Relaxed structures from a DFT study of an O vacancy near the interface of SiO2 on Si0.75Ge0.25(110) strained to Si

They can include metastable forms and reference structures, such as a clean host or a free molecule. Learned potentials proposed many of the starting structures, and made any amorphous part.

A periodic cell (Ge24H6O72Si128, charge -2), relaxed in r2SCAN:
230
Lattice="10.8886 0 0 0 11.5491 0 -0.1192 0.8476 31.2664" pbc="T T T"
Si 1.388 4.03 0.244
Si 1.466 0.317 0.623
Si 7.886 2.144 0.645
Si 2.78 5.965 0.58
Si 7.932 6.056 0.625
Si 1.427 7.874 0.62
Si 2.856 2.215 0.72
Si 2.691 9.862 0.687
Si 6.596 0.189 0.83
Si 6.639 4.119 0.832
Si 6.681 8.018 0.833
Si 8.048 9.915 0.797
Si 10.876 4.076 2.292
Si 9.457 2.176 2.427
Si 9.473 5.988 2.426
Si 10.858 0.281 2.488
Ge 10.872 7.923 2.538
Si 3.946 6.008 2.642
Si 9.51 9.898 2.601
Si 5.301 0.238 2.75
Si 3.993 2.176 2.741
Si 3.951 9.885 2.669
Ge 5.353 4.109 2.796
Ge 5.331 7.957 2.758
Si 8.14 2.175 4.443
Si 1.23 4.148 4.395
Si 1.201 0.255 4.515
Si 8.181 6.013 4.472
Si 6.753 0.277 4.581
Ge 2.568 2.19 4.604
Si 6.828 4.107 4.637
Si 2.625 6.017 4.567
Si 1.26 7.911 4.581
Si 6.781 7.905 4.631
Ge 2.603 9.877 4.611
Ge 8.138 9.874 4.577
Ge 10.858 4.145 6.446
Si 9.465 6.068 6.44
Si 5.432 0.24 6.535
Si 10.822 0.225 6.487
Ge 9.447 2.165 6.467
Si 5.45 4.13 6.537
Si 4.053 6.019 6.459
Si 5.41 7.945 6.545
Si 10.836 7.955 6.521
Si 4.059 9.879 6.535
Ge 4.045 2.198 6.555
Si 9.483 9.869 6.556
Ge 1.323 0.255 8.449
Si 1.308 4.085 8.441
Ge 2.695 6.03 8.441
Ge 8.107 6.046 8.408
Si 1.318 7.987 8.446
Si 6.773 0.256 8.467
Si 2.684 2.208 8.512
Si 8.111 2.183 8.464
Si 6.754 4.091 8.471
Si 6.732 7.999 8.5
Si 2.722 9.862 8.479
Si 8.131 9.887 8.485
Si 4 2.195 10.442
Si 9.484 2.18 10.378
Si -0.01 4.069 10.389
Ge 5.406 4.118 10.444
Si 4.063 6.084 10.414
Ge 9.546 6.055 10.391
Si 0.017 8.015 10.417
Si 4.025 9.857 10.441
Si 9.512 9.897 10.394
Si -0.034 11.818 10.426
Ge 5.401 11.81 10.431
Si 5.42 7.98 10.462
Si 8.139 2.19 12.314
Si 1.316 4.109 12.34
Ge 2.678 6.068 12.348
Si 1.348 11.805 12.342
Si 2.679 2.19 12.383
Si 6.785 4.097 12.399
Ge 8.141 6.055 12.385
Si 1.302 8.019 12.387
Si 6.739 7.987 12.417
Si 2.711 9.892 12.402
Ge 8.162 9.895 12.376
Si 6.776 11.838 12.392
Si 4.066 2.183 14.301
Ge 9.537 2.224 14.251
Si 5.439 4.084 14.326
Si 0.026 4.162 14.299
Ge 4.109 6.076 14.321
Si 9.543 6.069 14.303
Si -0.016 7.989 14.34
Ge 0.034 11.781 14.347
Si 5.426 11.831 14.327
Si 5.434 8.046 14.387
Si 4.034 9.93 14.383
Si 9.494 9.873 14.368
Si 1.475 4.109 16.156
Ge 8.1 6.068 16.207
Si 2.798 2.179 16.27
Ge 8.216 2.204 16.273
Si 6.76 4.104 16.26
Si 2.746 6.044 16.271
Si 8.095 9.92 16.264
Si 6.766 11.834 16.263
Si 1.372 11.859 16.338
Ge 1.325 7.988 16.361
Si 6.707 8.034 16.391
Si 2.734 9.938 16.387
Si 0.211 4.204 18.071
Si 9.54 5.949 18.063
Si 4.139 2.194 18.22
Si 9.687 2.339 18.17
Si 5.471 4.124 18.235
Si 4.053 6.003 18.209
Si 9.431 9.98 18.17
Si 5.48 11.807 18.232
Si 10.688 7.986 18.255
Si -0.015 11.826 18.252
Si 5.307 7.962 18.367
Si 4.016 9.991 18.394
H 3.229 2.189 19.408
O 8.655 2.755 19.4
O 8.642 5.511 19.391
O 1.053 4.358 19.51
O 6.415 4.124 19.606
O 3.141 5.987 19.587
O 8.555 10.119 19.578
O 0.862 11.605 19.639
O 6.459 11.749 19.572
O 6.116 7.688 19.813
O 3.149 10.298 19.79
Si 7.995 4.132 19.943
Si 1.927 5.361 20.436
Si 0.292 7.945 20.529
Si 7.459 10.872 20.484
Si 1.78 10.67 20.587
O 1.038 6.577 21.024
O 1.085 9.277 21.021
H 9.867 7.972 21.204
Si 6.13 8.202 21.336
O 6.679 9.726 21.333
O 8.301 4.114 21.513
O 8.139 11.886 21.555
O 2.51 4.541 21.697
O 4.649 8.223 22.018
O 1.961 11.491 21.966
O 7.003 7.223 22.318
O 3.102 2.13 22.616
O 4.974 3.99 22.579
Si 3.374 3.718 22.749
Si 7.739 0.841 23.037
O 6.647 2.024 22.999
Si 8.745 4.606 22.962
O 9.211 6.166 23.016
Si 2.088 1.002 23.17
O 9.975 3.733 23.516
Si 8.13 7.281 23.497
Si 6.108 3.417 23.598
Si 4.45 8.341 23.621
O 0.716 1.707 23.675
O 8.431 8.878 23.679
O 7.379 4.395 23.836
O 7.029 11.175 23.805
O 9.039 1.298 23.866
O 3.21 9.293 23.982
O 4.095 6.874 24.235
Si 10.233 2.312 24.253
O 2.974 4.098 24.284
O 5.826 8.926 24.268
Si 7.235 9.718 24.424
O 2.695 11.791 24.472
O 0.789 10.091 24.824
O 5.365 3.237 25.037
H 0.354 9.25 24.983
Si 2.388 10.281 24.97
O 7.883 6.849 25.062
Si 3.936 3.801 25.564
Si 3.639 6.678 25.785
O 10.207 2.574 25.865
O 2.032 6.835 25.977
O 7.598 9.933 25.985
O 10.337 7.131 26.193
O 4.112 5.226 26.322
Si 8.844 6.476 26.317
O 9.112 4.885 26.387
H 6.675 0.726 26.465
O 3.261 2.697 26.509
O 2.865 10.034 26.5
O 4.383 7.862 26.579
Si 0.832 7.026 27.045
Si 6.766 10.914 26.992
Si 9.539 3.469 27.05
O 5.302 10.298 27.175
Si 4.07 9.29 27.281
O 8.131 7.05 27.64
O 8.19 2.801 27.658
O 1.339 1.378 27.79
O 1.04 8.401 27.847
Si 2.639 2.319 27.941
O 0.849 5.887 28.179
O 10.515 3.677 28.342
O 7.464 10.918 28.446
O 9.843 12.074 28.551
O 2.215 3.695 28.689
O 9.683 9.478 28.654
O 3.72 1.484 28.812
O 3.839 8.902 28.832
O 7.333 4.947 28.881
O 5.927 2.805 29.035
Si 7.442 3.351 28.991
Si 7.397 6.545 28.984
O 5.895 7.153 29.047
Si 0.354 9.241 29.031
Si 0.517 12.179 28.963
Si 0.85 4.515 29.053
O 1.102 10.675 29.111
Si 8.922 10.844 29.089
Si 4.741 7.986 29.832
Si 4.79 2.043 29.892
O 8.286 2.931 30.314
O 8.291 6.958 30.278
O 0.637 1.377 30.389
O 0.446 8.538 30.474
O 3.747 6.962 30.591
O 5.499 0.873 30.744
O 8.849 10.892 30.691
O 5.49 8.992 30.84
H 3.508 10.738 30.806
O 3.984 3.031 30.882
H 5.564 5.012 30.963

A periodic cell (Ge24H6O72Si128, charge +2), relaxed in r2SCAN:
230
Lattice="10.8886 0 0 0 11.5491 0 -0.1192 0.8476 31.2664" pbc="T T T"
Si 8.057 6.08 0.644
Si 1.548 0.26 0.675
Si 8.06 2.159 0.691
Si 2.984 6.057 0.695
Si 1.508 7.863 0.691
Si 2.799 9.835 0.729
Si 2.997 2.115 0.764
Si 6.783 4.124 0.839
Si 8.169 9.911 0.817
Si 6.748 0.2 0.872
Si 1.78 4.085 0.924
Si 6.787 8.027 0.853
Si 9.576 2.178 2.525
Si 9.563 6.016 2.496
Si 0.071 0.277 2.553
Si 0.086 4.103 2.562
Ge 0.089 7.924 2.618
Si 9.613 9.899 2.639
Si 4.054 9.887 2.717
Si 5.421 0.226 2.775
Si 4.131 2.181 2.813
Ge 5.496 4.112 2.809
Si 4.125 6.036 2.762
Ge 5.477 7.994 2.808
Si 8.218 2.176 4.51
Si 8.259 6.026 4.521
Si 1.3 0.248 4.578
Si 6.835 0.28 4.634
Si 1.361 4.145 4.592
Si 2.732 6.034 4.633
Si 1.361 7.93 4.649
Ge 8.24 9.886 4.61
Ge 2.674 2.175 4.659
Si 6.917 4.115 4.687
Si 6.885 7.93 4.699
Ge 2.707 9.883 4.659
Si 0.007 0.232 6.534
Ge 9.508 2.155 6.525
Si 4.131 6.034 6.541
Si 9.534 6.077 6.503
Si 5.502 0.239 6.572
Ge 4.126 2.193 6.615
Ge 0.012 4.137 6.553
Si 5.511 4.13 6.568
Si 0.013 7.965 6.572
Si 5.481 7.959 6.59
Si 4.127 9.884 6.588
Si 9.552 9.883 6.6
Ge 1.374 0.256 8.497
Si 6.819 0.254 8.508
Si 2.728 2.208 8.541
Si 8.149 2.177 8.496
Si 1.368 4.099 8.525
Si 6.803 4.093 8.512
Ge 2.741 6.041 8.492
Ge 8.148 6.052 8.45
Si 1.361 7.99 8.504
Si 6.78 7.997 8.547
Si 2.766 9.862 8.516
Si 8.175 9.887 8.51
Si 9.503 2.179 10.423
Si -0.002 4.078 10.434
Ge 9.556 6.054 10.43
Si 0.028 8.009 10.449
Si 9.528 9.893 10.432
Ge 5.416 11.806 10.448
Si 4.027 2.195 10.476
Ge 5.427 4.116 10.461
Si 4.09 6.08 10.452
Si 5.441 7.98 10.487
Si 4.047 9.857 10.486
Si -0.022 11.811 10.452
Si 8.132 2.185 12.342
Si 2.677 2.182 12.395
Si 1.32 4.097 12.373
Si 6.783 4.09 12.416
Ge 8.13 6.047 12.404
Ge 2.675 6.058 12.364
Si 1.307 8.012 12.425
Si 6.746 7.988 12.443
Si 2.703 9.893 12.424
Ge 8.159 9.894 12.391
Si 1.344 11.801 12.375
Si 6.776 11.83 12.403
Si 4.045 2.17 14.301
Ge 9.504 2.213 14.284
Si -0.011 4.148 14.305
Si 5.411 4.069 14.318
Ge 4.089 6.064 14.343
Si 9.512 6.056 14.335
Si 5.402 11.821 14.309
Si -0.051 7.972 14.359
Si 5.415 8.029 14.39
Si 4.02 9.914 14.391
Si 9.474 9.864 14.38
Ge 0 11.777 14.355
Si 2.74 2.17 16.242
Si 1.422 4.1 16.161
Ge 8.056 6.046 16.228
Si 6.731 11.824 16.234
Ge 8.175 2.19 16.303
Si 6.715 4.086 16.251
Si 2.694 6.035 16.262
Si 8.062 9.912 16.26
Si 1.334 11.847 16.338
Ge 1.267 7.964 16.369
Si 6.684 8.017 16.376
Si 2.671 9.907 16.361
Si 0.151 4.199 18.079
Si 9.473 5.935 18.107
Si 5.376 11.781 18.147
Si 4.058 2.171 18.187
Si 9.635 2.331 18.223
Si 5.387 4.094 18.189
Si 4.004 5.989 18.19
Si 9.4 9.992 18.166
Si 5.274 7.934 18.33
Si 10.625 7.979 18.263
Si 3.961 9.94 18.346
Si -0.04 11.825 18.274
H 3.143 2.159 19.369
O 8.585 5.487 19.437
O 8.632 2.757 19.468
O 6.337 4.083 19.539
O 1.021 4.35 19.491
O 6.355 11.709 19.465
O 3.083 6.007 19.56
O 8.526 10.172 19.559
O 3.084 10.211 19.733
O 0.843 11.594 19.653
O 6.115 7.67 19.751
Si 7.89 4.116 19.962
Si 1.882 5.364 20.414
Si 7.364 10.891 20.406
Si 0.241 7.936 20.54
Si 1.762 10.629 20.573
O 0.991 6.568 21.019
O 1.02 9.272 21.051
H 9.807 7.951 21.2
Si 6.115 8.204 21.267
O 6.66 9.722 21.273
O 7.902 11.995 21.45
O 7.979 4.118 21.558
O 2.477 4.532 21.661
O 4.624 8.286 21.921
O 2.035 11.431 21.952
O 6.962 7.228 22.273
O 3.089 2.131 22.63
O 4.882 4.04 22.729
Si 3.286 3.726 22.753
Si 7.575 0.832 22.971
Si 8.577 4.554 22.968
O 9.1 6.093 23.021
Si 2.084 0.973 23.13
O 6.458 1.98 23.166
O 9.87 3.665 23.329
O 0.66 1.648 23.506
Si 8.084 7.28 23.456
Si 4.482 8.41 23.521
O 8.981 1.198 23.636
O 8.451 8.868 23.615
Si 5.969 3.39 23.748
O 6.97 11.136 23.76
Si 10.142 2.225 24.003
O 7.292 4.302 23.977
O 3.282 9.382 23.961
O 4.163 6.927 24.119
O 5.865 8.901 24.209
H 0.398 9.661 24.189
O 2.758 4.112 24.272
Si 7.259 9.701 24.379
O 2.623 11.821 24.501
O 7.843 6.898 25.045
O 0.848 9.876 25.01
Si 2.417 10.28 24.995
O 5.103 3.225 25.178
O 10.019 2.431 25.609
Si 3.715 3.966 25.553
Si 3.673 6.87 25.65
O 2.088 7.235 25.682
O 7.633 9.919 25.94
O 10.372 7.005 26.105
O 8.997 4.842 26.239
Si 8.835 6.458 26.244
O 3.968 5.39 26.25
H 6.829 0.749 26.458
O 4.488 7.946 26.513
O 2.913 10.069 26.533
O 2.702 3.215 26.737
Si 9.509 3.412 26.763
Si 0.931 7.101 26.784
Si 6.859 10.924 26.961
O 5.36 10.393 27.175
Si 4.162 9.342 27.269
O 1.427 5.734 27.577
O 8.235 7.044 27.622
O 8.387 2.788 27.738
O -0.039 3.606 27.676
Si 1.41 4.196 27.797
O 1.585 1.14 27.911
O 1.016 8.176 27.959
Si 2.748 2.195 28.139
O 7.565 10.885 28.417
O 9.99 11.957 28.539
O 4.095 1.558 28.66
O 3.973 8.881 28.817
O 9.719 9.366 28.751
O 2.185 3.481 29.015
O 7.615 4.976 28.967
Si 7.553 6.577 29.004
Si 0.634 11.991 29.035
Si 7.706 3.388 29.077
O 6.018 7.107 29.081
Si 0.376 9.073 29.12
Si 9.002 10.78 29.092
O 6.174 2.899 29.179
O 1.18 10.482 29.2
Si 4.868 7.98 29.832
Si 5.029 2.069 29.918
O 8.417 7.043 30.307
O 0.738 1.236 30.435
O 8.551 2.95 30.396
O 3.868 6.986 30.649
O 0.503 8.413 30.586
O 8.928 10.911 30.695
O 5.677 0.869 30.764
O 5.615 8.988 30.848
H 3.608 10.733 30.839
O 4.07 2.949 30.877
H 5.686 4.989 30.988

A periodic cell (Ge24H6O72Si128, charge +2), relaxed in r2SCAN:
230
Lattice="10.8886 0 0 0 11.5491 0 -0.1192 0.8476 31.2664" pbc="T T T"
Si 1.411 4.037 0.226
Si 1.484 0.327 0.596
Si 7.904 2.147 0.625
Si 2.8 5.965 0.563
Si 7.943 6.074 0.611
Si 1.442 7.88 0.603
Si 2.877 2.223 0.704
Si 2.706 9.866 0.665
Si 6.602 0.201 0.827
Si 6.659 4.132 0.814
Si 6.686 8.039 0.813
Si 8.065 9.932 0.772
Si 0.006 4.093 2.279
Si 9.473 2.192 2.422
Si 9.481 6.01 2.424
Si -0.008 0.286 2.479
Ge 0.004 7.931 2.533
Si 3.971 6.025 2.627
Si 9.522 9.913 2.59
Si 4.008 2.192 2.736
Si 3.957 9.899 2.659
Si 5.312 0.239 2.751
Ge 5.38 4.113 2.782
Ge 5.357 7.965 2.754
Si 8.144 2.18 4.428
Si 1.253 4.152 4.365
Si 1.217 0.265 4.512
Si 2.649 6.023 4.543
Si 8.192 6.022 4.454
Si 6.756 0.286 4.58
Ge 2.594 2.185 4.605
Si 6.83 4.127 4.634
Si 1.274 7.934 4.574
Si 6.79 7.93 4.632
Ge 2.631 9.879 4.612
Ge 8.159 9.882 4.563
Ge 9.444 2.168 6.444
Ge 10.861 4.128 6.411
Si 9.477 6.082 6.431
Si 5.443 0.243 6.533
Si 10.835 0.221 6.482
Si 5.453 4.129 6.532
Si 4.05 6.034 6.464
Si 5.419 7.948 6.544
Si 10.85 7.96 6.523
Si 4.061 9.892 6.541
Si 9.482 9.88 6.548
Ge 4.049 2.206 6.557
Si 8.12 2.173 8.445
Si 1.31 4.105 8.427
Ge 2.705 6.033 8.443
Ge 8.121 6.04 8.399
Ge 1.319 0.265 8.45
Si 6.77 0.264 8.467
Si 2.69 2.203 8.507
Si 6.756 4.099 8.472
Si 1.314 7.994 8.461
Si 6.73 8 8.504
Si 2.726 9.858 8.485
Si 8.135 9.88 8.479
Si 9.474 2.185 10.377
Si -0.016 4.07 10.378
Ge 5.413 4.108 10.448
Si 4.058 6.083 10.411
Ge 9.527 6.059 10.387
Si 0.009 8.004 10.425
Si 9.493 9.898 10.406
Ge 5.402 11.799 10.437
Si 10.848 11.804 10.431
Si 3.995 2.201 10.451
Si 5.424 7.97 10.466
Si 4.016 9.864 10.461
Si 8.132 2.183 12.316
Si 1.309 4.101 12.333
Ge 2.677 6.051 12.345
Si 2.678 2.175 12.393
Si 6.769 4.096 12.413
Ge 8.133 6.041 12.38
Si 1.298 8.018 12.406
Si 6.732 7.992 12.432
Si 2.705 9.888 12.424
Ge 8.157 9.888 12.388
Si 1.331 11.805 12.357
Si 6.762 11.838 12.404
Si 4.048 2.173 14.311
Ge 9.51 2.221 14.254
Si 0.012 4.144 14.292
Si 5.425 4.064 14.342
Ge 4.092 6.067 14.334
Si 9.522 6.065 14.312
Si 5.418 11.817 14.338
Si -0.024 7.972 14.362
Si 5.43 8.023 14.402
Si 4.026 9.918 14.4
Si 9.479 9.868 14.384
Ge 0.017 11.775 14.357
Si 1.454 4.101 16.161
Ge 8.08 6.048 16.206
Si 2.784 2.165 16.281
Ge 8.205 2.191 16.279
Si 6.733 4.094 16.286
Si 2.733 6.031 16.274
Si 8.081 9.903 16.275
Si 6.754 11.83 16.274
Si 1.353 11.85 16.345
Ge 1.305 7.977 16.381
Si 6.689 8.019 16.404
Si 2.72 9.922 16.396
Si 0.194 4.197 18.091
Si 9.519 5.945 18.071
Si 4.118 2.179 18.241
Si 9.668 2.329 18.194
Si 4.035 5.996 18.225
Si 9.411 9.971 18.192
Si 5.447 4.11 18.276
Si 10.668 7.975 18.27
Si -0.032 11.811 18.276
Si 5.474 11.8 18.254
Si 5.298 7.947 18.398
Si 4.011 9.981 18.413
H 3.179 2.157 19.403
O 8.611 2.752 19.381
O 8.594 5.506 19.362
O 1.054 4.346 19.5
O 6.39 4.116 19.632
O 3.085 6.013 19.562
O 8.533 10.103 19.578
O 0.866 11.589 19.631
O 6.47 11.752 19.561
O 6.115 7.683 19.817
O 3.13 10.281 19.777
Si 7.975 4.13 19.967
Si 1.913 5.351 20.453
Si 7.451 10.871 20.505
Si 0.277 7.936 20.562
Si 1.777 10.663 20.609
O 1 6.554 21.026
O 1.08 9.266 21.018
H 9.833 7.978 21.188
O 6.651 9.728 21.322
Si 6.123 8.196 21.355
O 8.343 4.123 21.51
O 8.145 11.887 21.55
O 2.529 4.536 21.684
O 4.638 8.208 22.013
O 1.968 11.493 21.964
O 7.013 7.223 22.313
O 3.114 2.128 22.596
O 4.986 3.994 22.573
Si 3.391 3.713 22.753
Si 7.75 0.85 23.042
O 6.667 2.038 22.981
Si 8.765 4.617 22.974
O 9.221 6.181 23.015
Si 2.105 1.008 23.177
O 9.993 3.743 23.522
Si 8.135 7.288 23.504
Si 6.122 3.423 23.595
Si 4.443 8.341 23.621
O 0.734 1.714 23.669
O 8.427 8.886 23.679
O 7.39 4.407 23.825
O 7.035 11.184 23.8
O 9.058 1.302 23.856
O 3.198 9.289 23.971
Si 10.251 2.315 24.248
O 4.104 6.874 24.241
O 2.986 4.09 24.284
O 5.823 8.935 24.251
Si 7.23 9.727 24.425
O 2.716 11.794 24.471
O 0.788 10.117 24.816
H 0.345 9.272 24.916
O 5.381 3.239 25.034
Si 2.389 10.284 24.963
O 7.891 6.854 25.068
Si 3.956 3.805 25.562
Si 3.66 6.681 25.793
O 10.224 2.57 25.863
O 2.054 6.845 25.994
O 7.578 9.939 25.991
O 10.354 7.133 26.197
O 4.128 5.227 26.328
Si 8.861 6.48 26.311
O 9.121 4.889 26.389
H 6.663 0.742 26.468
O 3.283 2.707 26.521
O 2.862 10.024 26.496
O 4.408 7.864 26.59
Si 9.55 3.469 27.032
Si 0.847 7.037 27.044
Si 6.753 10.929 26.991
O 5.293 10.316 27.21
Si 4.072 9.293 27.274
O 8.158 7.052 27.646
O 8.204 2.806 27.659
O 1.36 1.377 27.801
Si 2.657 2.322 27.941
O 1.044 8.404 27.868
O 0.865 5.9 28.193
O 10.522 3.673 28.339
O 7.461 10.939 28.45
O 9.854 12.086 28.543
O 2.228 3.688 28.721
O 9.678 9.483 28.677
O 3.729 1.493 28.836
O 3.835 8.898 28.835
O 7.364 4.957 28.937
Si 7.472 3.359 28.987
Si 0.857 4.513 29.016
Si 7.427 6.556 28.981
Si 0.351 9.246 29.035
Si 0.524 12.183 28.957
O 5.96 2.811 29.066
O 5.927 7.163 29.074
Si 8.923 10.862 29.07
O 1.1 10.679 29.156
Si 4.751 7.992 29.815
Si 4.809 2.052 29.891
O 8.319 2.931 30.321
O 8.319 6.98 30.29
O 0.631 1.385 30.395
O 0.438 8.54 30.492
O 3.772 6.958 30.598
O 8.861 10.933 30.686
O 5.5 0.877 30.765
H 3.55 10.748 30.81
O 4.025 3.045 30.909
O 5.473 8.998 30.857
H 5.562 5.018 30.968

A periodic cell (Ge24H6O72Si128, charge +1, net moment 1 μB), relaxed in r2SCAN:
230
Lattice="10.8886 0 0 0 11.5491 0 -0.1192 0.8476 31.2664" pbc="T T T"
Si 1.556 0.283 0.683
Si 8.052 2.165 0.701
Si 1.641 4.092 0.723
Si 2.955 6.034 0.699
Si 8.05 6.086 0.652
Si 1.513 7.858 0.7
Si 2.787 9.844 0.742
Si 2.972 2.162 0.783
Si 8.16 9.915 0.826
Si 6.746 0.205 0.882
Si 6.774 4.13 0.852
Si 6.78 8.029 0.862
Si 9.578 2.197 2.527
Si 0.095 4.115 2.531
Si 9.563 6.011 2.497
Si 0.064 0.286 2.551
Ge 0.082 7.932 2.617
Si 9.611 9.904 2.646
Si 4.113 6.045 2.731
Si 4.059 9.888 2.72
Si 5.426 0.23 2.791
Si 4.131 2.164 2.791
Ge 5.476 4.114 2.817
Ge 5.472 7.99 2.817
Si 8.216 2.182 4.508
Si 8.256 6.029 4.519
Si 1.302 0.259 4.574
Si 6.846 0.273 4.638
Ge 2.676 2.19 4.644
Si 1.345 4.151 4.553
Si 2.731 6.035 4.616
Si 1.363 7.931 4.645
Ge 8.245 9.89 4.621
Si 6.911 4.116 4.679
Si 6.888 7.935 4.697
Ge 2.704 9.89 4.656
Si 0.01 0.236 6.531
Ge 9.514 2.159 6.518
Ge 0.024 4.139 6.538
Si 4.128 6.033 6.523
Si 9.543 6.075 6.492
Si 5.501 0.245 6.57
Ge 4.121 2.196 6.6
Si 5.511 4.132 6.567
Si 0.018 7.967 6.571
Si 5.479 7.961 6.585
Si 4.128 9.887 6.583
Si 9.562 9.88 6.6
Ge 8.154 6.051 8.441
Ge 1.379 0.257 8.492
Si 6.823 0.254 8.501
Si 2.733 2.21 8.536
Si 8.155 2.178 8.491
Si 1.37 4.097 8.513
Si 6.807 4.092 8.505
Ge 2.748 6.04 8.484
Si 1.37 7.984 8.498
Si 6.783 7.995 8.539
Si 2.768 9.863 8.513
Si 8.178 9.888 8.507
Si 9.509 2.178 10.417
Si 0.005 4.077 10.428
Si 4.097 6.075 10.441
Ge 9.563 6.052 10.42
Si 0.035 8.008 10.443
Si 9.534 9.89 10.425
Si -0.016 11.81 10.449
Ge 5.422 11.805 10.445
Si 4.033 2.192 10.47
Ge 5.434 4.115 10.459
Si 5.447 7.978 10.483
Si 4.054 9.853 10.48
Si 8.139 2.183 12.339
Si 2.684 2.179 12.391
Si 1.326 4.093 12.367
Si 6.79 4.086 12.411
Ge 8.139 6.044 12.398
Ge 2.683 6.056 12.356
Si 1.314 8.009 12.419
Si 6.753 7.983 12.438
Si 2.711 9.89 12.42
Ge 8.167 9.891 12.388
Si 1.351 11.797 12.371
Si 6.783 11.825 12.398
Si 4.053 2.167 14.298
Ge 9.513 2.208 14.28
Si -0.003 4.145 14.302
Si 5.42 4.067 14.315
Ge 4.095 6.06 14.336
Si 9.519 6.053 14.329
Si 5.41 11.819 14.306
Si -0.043 7.969 14.356
Si 5.423 8.026 14.388
Si 4.028 9.91 14.388
Si 9.481 9.859 14.377
Ge 0.008 11.774 14.353
Si 2.749 2.167 16.239
Si 1.43 4.097 16.159
Si 6.724 4.083 16.248
Ge 8.066 6.043 16.226
Si 6.738 11.821 16.233
Ge 8.183 2.187 16.301
Si 2.703 6.031 16.259
Si 8.07 9.909 16.26
Si 1.342 11.844 16.336
Ge 1.276 7.961 16.365
Si 6.69 8.013 16.376
Si 2.681 9.905 16.36
Si 0.16 4.197 18.077
Si 9.48 5.932 18.106
Si 5.385 11.779 18.146
Si 4.067 2.17 18.184
Si 9.642 2.329 18.22
Si 5.398 4.092 18.186
Si 4.011 5.985 18.188
Si 9.406 9.992 18.166
Si 5.281 7.932 18.33
Si 10.632 7.977 18.26
Si 3.968 9.939 18.348
Si -0.032 11.824 18.27
H 3.156 2.158 19.37
O 8.596 5.485 19.441
O 8.643 2.755 19.472
O 6.346 4.08 19.539
O 1.027 4.347 19.493
O 6.362 11.708 19.468
O 3.093 6 19.561
O 8.536 10.174 19.564
O 3.093 10.214 19.738
O 0.848 11.594 19.654
O 6.117 7.666 19.755
Si 7.899 4.113 19.962
Si 1.889 5.363 20.413
Si 7.37 10.89 20.409
Si 0.247 7.935 20.535
Si 1.766 10.63 20.574
O 0.998 6.568 21.016
O 1.027 9.27 21.051
H 9.816 7.95 21.202
Si 6.119 8.201 21.27
O 6.664 9.719 21.273
O 7.905 11.993 21.458
O 7.984 4.114 21.559
O 2.478 4.535 21.665
O 4.63 8.282 21.928
O 2.03 11.431 21.956
O 6.967 7.225 22.274
O 3.08 2.132 22.629
O 4.882 4.034 22.729
Si 3.284 3.726 22.758
Si 7.574 0.827 22.979
Si 8.576 4.55 22.971
O 9.102 6.088 23.024
Si 2.08 0.973 23.136
O 6.457 1.976 23.174
O 9.867 3.659 23.335
O 0.655 1.643 23.52
Si 8.086 7.276 23.461
Si 4.485 8.406 23.528
O 8.978 1.193 23.65
O 8.454 8.864 23.618
Si 5.965 3.387 23.754
O 6.967 11.128 23.76
Si 10.137 2.222 24.019
O 7.29 4.3 23.976
O 3.29 9.388 23.961
O 4.153 6.926 24.124
O 5.871 8.89 24.214
H 0.419 9.643 24.167
O 2.759 4.11 24.276
Si 7.262 9.695 24.385
O 2.629 11.824 24.502
O 7.84 6.894 25.046
O 0.851 9.882 24.99
Si 2.422 10.283 24.996
O 5.1 3.226 25.181
O 10.012 2.435 25.622
Si 3.707 3.959 25.566
Si 3.662 6.868 25.657
O 2.078 7.234 25.688
O 7.64 9.919 25.942
O 10.362 7.01 26.11
O 8.995 4.844 26.244
O 3.961 5.388 26.253
Si 8.827 6.46 26.256
H 6.836 0.746 26.455
O 4.479 7.948 26.513
O 2.909 10.07 26.533
O 2.707 3.199 26.735
Si 9.492 3.411 26.779
Si 0.921 7.102 26.794
Si 6.861 10.923 26.964
O 5.359 10.393 27.154
Si 4.16 9.345 27.275
O 1.411 5.727 27.574
O 8.219 7.048 27.625
O 8.36 2.789 27.738
O -0.062 3.602 27.7
Si 1.382 4.198 27.832
O 1.569 1.146 27.908
O 1.009 8.173 27.968
Si 2.743 2.19 28.139
O 7.559 10.883 28.42
O 9.98 11.961 28.544
O 4.083 1.548 28.67
O 9.714 9.371 28.742
O 3.973 8.894 28.818
O 2.184 3.476 29.017
O 7.596 4.979 28.951
Si 7.534 6.581 29.011
Si 0.626 11.995 29.042
Si 7.678 3.392 29.084
O 6.001 7.114 29.079
Si 0.368 9.078 29.129
Si 8.996 10.781 29.1
O 6.147 2.906 29.176
O 1.174 10.485 29.186
Si 4.853 7.982 29.846
Si 5.006 2.08 29.936
O 8.404 7.043 30.306
O 0.733 1.237 30.438
O 8.529 2.954 30.394
O 3.844 6.993 30.643
O 0.484 8.432 30.596
O 8.922 10.904 30.699
O 5.668 0.883 30.774
O 4.045 2.963 30.877
O 5.609 8.99 30.853
H 3.6 10.738 30.854
H 5.685 4.995 30.992
